Relaxed structures from a DFT study of the reaction C2H5* → H* + C2H4(g) (β-hydride elimination; the group's β H atom goes to a surface Ga atom that is two bonds from its site) at two neighbouring top atoms (Ga-C2H5 and Ga-H) on otherwise H-covered GaN(0001)

They can include metastable forms and reference structures, such as a clean host or a free molecule. Learned potentials proposed many of the starting structures, and made any amorphous part.

A slab (B3C2F9Ga48H22N48), relaxed in r2SCAN+rVV10 with the first 45 atoms held:
132
Lattice="11.0051 0 0 -5.5026 9.5307 0 0 0 27.5" pbc="T T F"
F 3.091 1.156 6
F 8.459 2.099 6
F -0.544 3.099 6
F -2.412 4.332 6
F 2.956 5.276 6
F 4.958 6.276 6
F 3.091 7.509 6
F -2.546 8.453 6
F -0.544 9.453 6
B 3.668 0 6.457
B -1.834 3.177 6.457
B 3.668 6.354 6.457
H 9.171 0 6.987
H 0.917 1.588 6.987
H 6.42 1.588 6.987
H 3.668 3.177 6.987
H 0.917 4.765 6.987
H 6.42 4.765 6.987
H -1.834 6.354 6.987
H -4.585 7.942 6.987
H 0.917 7.942 6.987
N 3.668 0 7.997
N 9.171 0 7.997
N 0.917 1.588 7.997
N 6.42 1.588 7.997
N -1.834 3.177 7.997
N 3.668 3.177 7.997
N 0.917 4.765 7.997
N 6.42 4.765 7.997
N -1.834 6.354 7.997
N 3.668 6.354 7.997
N -4.585 7.942 7.997
N 0.917 7.942 7.997
Ga 1.834 0 8.635
Ga 7.337 0 8.635
Ga -0.917 1.588 8.635
Ga 4.586 1.588 8.635
Ga 1.834 3.177 8.635
Ga 7.337 3.177 8.635
Ga -0.917 4.765 8.635
Ga 4.585 4.765 8.635
Ga -3.668 6.354 8.635
Ga 1.834 6.354 8.635
Ga -0.917 7.942 8.635
Ga 4.585 7.942 8.635
N 1.829 0 10.578
N -0.914 1.585 10.579
N 4.587 1.592 10.579
N 1.835 3.177 10.566
N 7.332 3.18 10.579
N -0.914 4.772 10.579
N 4.586 4.761 10.58
N -3.668 6.354 10.568
N 1.831 6.354 10.582
N -0.915 7.938 10.578
N 4.589 7.943 10.58
N 1.834 9.529 10.564
Ga 0.92 1.589 11.227
Ga 6.421 1.587 11.221
Ga -1.833 3.179 11.218
Ga 3.668 3.177 11.229
Ga 0.919 4.764 11.227
Ga 6.417 4.769 11.228
Ga -1.835 6.356 11.229
Ga 3.669 6.352 11.229
Ga -4.584 7.943 11.229
Ga 0.915 7.942 11.227
Ga -1.835 9.53 11.222
Ga 3.667 9.528 11.221
N 0.922 1.594 13.163
N 6.427 1.583 13.153
N -1.833 3.182 13.18
N 3.663 3.174 13.165
N 0.923 4.76 13.164
N 6.415 4.776 13.166
N 3.67 6.349 13.198
N -1.841 6.357 13.166
N -4.579 7.941 13.166
N 0.914 7.947 13.163
N -1.836 9.529 13.181
N 3.663 9.525 13.154
Ga 1.815 0.004 13.816
Ga 4.602 1.602 13.8
Ga 10.098 1.564 13.788
Ga 7.31 3.181 13.79
Ga 4.594 4.733 13.825
Ga -0.901 4.792 13.803
Ga 1.806 6.356 13.806
Ga -0.91 7.928 13.818
Ga 4.602 7.964 13.806
Ga 1.835 9.528 13.843
Ga 1.836 3.176 13.858
Ga -3.669 6.356 13.857
N 4.621 1.596 15.739
N 10.083 1.565 15.739
N 7.316 3.191 15.742
N 1.813 0.012 15.774
N 1.836 3.175 15.771
N 4.586 4.729 15.802
N -0.902 4.789 15.765
N -3.67 6.358 15.768
N 1.809 6.358 15.766
N -0.912 7.929 15.777
N 4.601 7.959 15.765
N 1.84 9.525 15.751
Ga -1.834 3.181 16.026
Ga 3.667 6.352 16.046
Ga 3.673 0.015 16.111
Ga 0.901 1.617 16.501
Ga 6.452 1.575 16.484
Ga 3.651 3.13 16.549
Ga 0.933 4.746 16.516
Ga 6.437 4.787 16.52
Ga -1.858 6.357 16.523
Ga -4.57 7.929 16.521
Ga 0.927 7.969 16.516
Ga 3.643 9.529 16.511
H 0.777 1.619 18.044
H 6.522 1.632 18.03
H 9.178 0.002 18.058
H 0.92 4.787 18.065
H 6.448 4.754 18.069
H -1.83 6.35 18.072
H -4.582 7.959 18.07
H 0.919 7.959 18.066
H 2.778 0.727 18.374
H 4.579 0.749 18.461
C 3.658 2.741 18.494
C 3.655 1.239 18.795
H 2.778 3.206 18.945
H 4.536 3.201 18.954
H 3.599 1.03 19.868

A slab (B3F9Ga48H18N48), relaxed in r2SCAN+rVV10 with the first 45 atoms held:
126
Lattice="11.0051 0 0 -5.5026 9.5307 0 0 0 27.5" pbc="T T F"
F 3.091 1.156 6
F 8.459 2.099 6
F -0.544 3.099 6
F -2.412 4.332 6
F 2.956 5.276 6
F 4.958 6.276 6
F 3.091 7.509 6
F -2.546 8.453 6
F -0.544 9.453 6
B 3.668 0 6.457
B -1.834 3.177 6.457
B 3.668 6.354 6.457
H 9.171 0 6.987
H 0.917 1.588 6.987
H 6.42 1.588 6.987
H 3.668 3.177 6.987
H 0.917 4.765 6.987
H 6.42 4.765 6.987
H -1.834 6.354 6.987
H -4.585 7.942 6.987
H 0.917 7.942 6.987
N 3.668 0 7.997
N 9.171 0 7.997
N 0.917 1.588 7.997
N 6.42 1.588 7.997
N -1.834 3.177 7.997
N 3.668 3.177 7.997
N 0.917 4.765 7.997
N 6.42 4.765 7.997
N -1.834 6.354 7.997
N 3.668 6.354 7.997
N -4.585 7.942 7.997
N 0.917 7.942 7.997
Ga 1.834 0 8.635
Ga 7.337 0 8.635
Ga -0.917 1.588 8.635
Ga 4.586 1.588 8.635
Ga 1.834 3.177 8.635
Ga 7.337 3.177 8.635
Ga -0.917 4.765 8.635
Ga 4.585 4.765 8.635
Ga -3.668 6.354 8.635
Ga 1.834 6.354 8.635
Ga -0.917 7.942 8.635
Ga 4.585 7.942 8.635
N 4.586 1.594 10.587
N 10.088 1.583 10.579
N 1.836 3.179 10.572
N 7.334 3.177 10.58
N -0.916 4.769 10.579
N 4.588 4.761 10.58
N -3.67 6.355 10.565
N 1.828 6.356 10.572
N -0.912 7.937 10.58
N 4.588 7.948 10.572
N -3.675 9.527 10.58
N 1.836 9.528 10.566
Ga 0.914 1.586 11.216
Ga 6.428 1.585 11.22
Ga -1.832 3.177 11.225
Ga 3.669 3.183 11.234
Ga 0.917 4.775 11.226
Ga 6.421 4.768 11.226
Ga -1.838 6.354 11.225
Ga 3.666 6.36 11.217
Ga 0.922 7.94 11.234
Ga 6.412 7.938 11.234
Ga -1.837 9.524 11.216
Ga 3.669 9.525 11.235
N 0.913 1.588 13.154
N 6.432 1.58 13.159
N -1.833 3.176 13.19
N 3.665 3.187 13.195
N 0.92 4.776 13.161
N 6.426 4.775 13.16
N -1.842 6.354 13.159
N 3.665 6.365 13.156
N 0.929 7.942 13.166
N 6.41 7.932 13.167
N -1.837 9.521 13.185
N 3.665 9.521 13.168
Ga 4.612 1.584 13.755
Ga 10.093 1.555 13.807
Ga 1.794 3.182 13.803
Ga 7.31 3.181 13.805
Ga -0.904 4.794 13.805
Ga 4.603 4.814 13.802
Ga -0.891 7.908 13.803
Ga -3.707 9.521 13.799
Ga -3.668 6.36 13.858
Ga 1.845 6.359 13.857
Ga 4.58 7.939 13.861
Ga 1.843 9.521 13.86
N 1.805 0.003 15.754
N 7.337 0.002 15.77
N -0.895 1.571 15.765
N 4.602 1.586 15.77
N 1.81 3.18 15.756
N 7.319 3.17 15.763
N -0.905 4.789 15.762
N 4.607 4.787 15.757
N 1.832 6.355 15.769
N 7.334 6.351 15.768
N -0.906 7.918 15.759
N 4.583 7.942 15.774
Ga -1.825 3.177 16.04
Ga 3.661 3.206 16.032
Ga -1.851 9.502 16.036
Ga 0.923 1.59 16.524
Ga 6.465 1.562 16.53
Ga 0.928 4.798 16.522
Ga 6.436 4.783 16.522
Ga -1.866 6.354 16.522
Ga 3.653 6.377 16.521
Ga 0.941 7.943 16.519
Ga 6.398 7.915 16.519
Ga 3.661 9.507 16.52
H 9.174 0.052 18.066
H 0.97 1.603 18.07
H 6.372 1.617 18.073
H 0.909 4.716 18.067
H 6.42 4.722 18.067
H 3.675 6.302 18.066
H -1.82 6.352 18.068
H -4.543 7.973 18.064
H 0.878 7.96 18.065
